Relaxed point defects in Sc4Zr3Ta4C8 (C2/m)

Each is one defect in a periodic cell, named by the atoms that it adds and removes. Nearby atoms may have rearranged, and its site needn't be the most stable one. Unless it was free, the lattice is the bulk crystal's, which may come from another functional.

One interstitial He atom (C24HeSc12Ta12Zr9), relaxed in r2SCAN with the lattice free:
58
Lattice="-0.0001 -9.6957 -0.0002 -8.444 -4.8479 -0.0547 3.4541 -0.0002 -10.4951" pbc="T T T"
Sc -2.181 -9.718 -10.413
Sc -2.181 -6.484 -10.413
Sc -2.177 -3.253 -10.416
C -1.242 -11.333 -9.159
C -1.244 -8.101 -9.157
C -1.242 -4.869 -9.158
Sc -5.82 -12.949 -7.967
Sc -5.816 -9.718 -7.984
Sc -5.816 -6.484 -7.983
Ta -2.958 -11.332 -7.765
Ta -0.306 -9.718 -7.832
Ta -2.955 -8.101 -7.763
Ta -0.306 -6.484 -7.832
Ta -2.958 -4.87 -7.765
Ta -0.302 -3.253 -7.832
C -4.88 -11.332 -6.765
C -4.881 -8.101 -6.77
C -4.88 -4.87 -6.765
C -2.081 -9.716 -6.655
C 0.701 -8.101 -6.688
C -2.081 -6.486 -6.655
C 0.702 -4.869 -6.69
C -2.082 -3.253 -6.657
C 0.703 -1.638 -6.69
Zr -4.001 -12.949 -5.315
Zr -4 -9.717 -5.315
Zr -4 -6.485 -5.315
Zr -1.141 -11.332 -5.226
Zr 1.651 -9.718 -5.245
Zr -1.141 -8.101 -5.225
Zr 1.651 -6.484 -5.245
Zr -1.141 -4.87 -5.226
Zr 1.652 -3.253 -5.246
C -5.844 -12.949 -3.859
C -3.061 -11.334 -3.888
C -5.845 -9.717 -3.854
C -3.059 -8.101 -3.886
C -5.845 -6.485 -3.854
C -3.06 -4.868 -3.887
C -0.263 -9.717 -3.774
C -0.262 -6.485 -3.773
C -0.262 -3.253 -3.776
Ta -2.187 -9.717 -2.776
Ta -2.187 -6.485 -2.776
Ta -2.189 -3.253 -2.778
Ta -4.84 -11.332 -2.709
Ta -4.84 -8.101 -2.711
Ta -4.84 -4.87 -2.709
Sc 0.684 -8.101 -2.574
Sc 0.676 -4.866 -2.563
Sc 0.676 -1.641 -2.563
C -3.904 -9.718 -1.385
C -3.904 -6.484 -1.385
C -3.894 -3.253 -1.38
He -7.982 -12.947 -0.446
Sc -2.961 -11.33 -0.129
Sc -2.974 -8.101 -0.133
Sc -2.961 -4.872 -0.129
